Relaxed crystal structures

CsAsS2 (Cc), relaxed in r2SCAN:
{"group": "Cc", "cell": {"a": 8.182, "b": 11.342, "c": 6.524, "beta": 111.36}, "sites": [["Cs", "4a", 0, 0.1615, 0.25], ["As", "4a", 1.0649, 0.5365, 0.086], ["S", "4a", 0.2413, 0.3882, 0.128], ["S", "4a", 0.8581, 0.4792, 0.2268]]}

CsAsS2 (C2/c), relaxed in r2SCAN:
{"group": "C2/c", "cell": {"a": 8.673, "b": 11.078, "c": 6.525, "beta": 116.02}, "sites": [["Cs", "4e", 0, 0.1626, 0.25], ["As", "4e", 0, 0.559, 0.25], ["S", "8f", 0.1876, 0.4398, 0.1957]]}

KAsSe2 (Cc), relaxed in r2SCAN:
{"group": "Cc", "cell": {"a": 8.407, "b": 10.138, "c": 6.874, "beta": 117.8}, "sites": [["K", "4a", 0, 0.1506, 0.25], ["As", "4a", 0.0383, 0.5572, 0.2028], ["Se", "4a", 0.2382, 0.3946, 0.206], ["Se", "4a", 0.8231, 0.4429, 0.2854]]}

FrAsS2 (Cc), relaxed in r2SCAN:
{"group": "Cc", "cell": {"a": 8.313, "b": 11.62, "c": 6.538, "beta": 111.31}, "sites": [["Fr", "4a", 0, 0.1619, 0.25], ["As", "4a", 0.0645, 0.5351, 0.0843], ["S", "4a", 0.2374, 0.3901, 0.1254], ["S", "4a", 0.8608, 0.4803, 0.2263]]}

CsAsS2 (P21/c), relaxed in r2SCAN:
{"group": "P2_1/n", "cell": {"a": 8.618, "b": 11.16, "c": 6.592, "beta": 114.92}, "sites": [["Cs", "4e", 0.0017, 0.6622, 0.7607], ["As", "4e", 0.0414, 0.0551, 0.7886], ["S", "4e", 0.8216, 0.945, 0.8069], ["S", "4e", 0.2053, 0.9301, 0.7151]]}

CsAsS2 (R3m), relaxed in r2SCAN:
{"group": "R3m", "cell": {"a": 11.767, "c": 11.673}, "sites": [["Cs", "9b", 0.484, 0.516, 0.025], ["As", "9b", 0.8985, 0.1015, 0.0853], ["S", "9b", 0.1015, 0.8985, -0.0022], ["S", "9b", 0.808, 0.192, -0.0112]]}

CsAsS2 (P21/c), relaxed in r2SCAN:
{"group": "P2_1/c", "cell": {"a": 8.295, "b": 11.479, "c": 6.524, "beta": 112.96}, "sites": [["Cs", "4e", 0.7454, 0.9111, 0.2005], ["As", "4e", 0.8206, 0.2909, 0.146], ["S", "4e", 1, 0.1466, 0.1898], ["S", "4e", 0.6149, 0.2287, 0.2775]]}
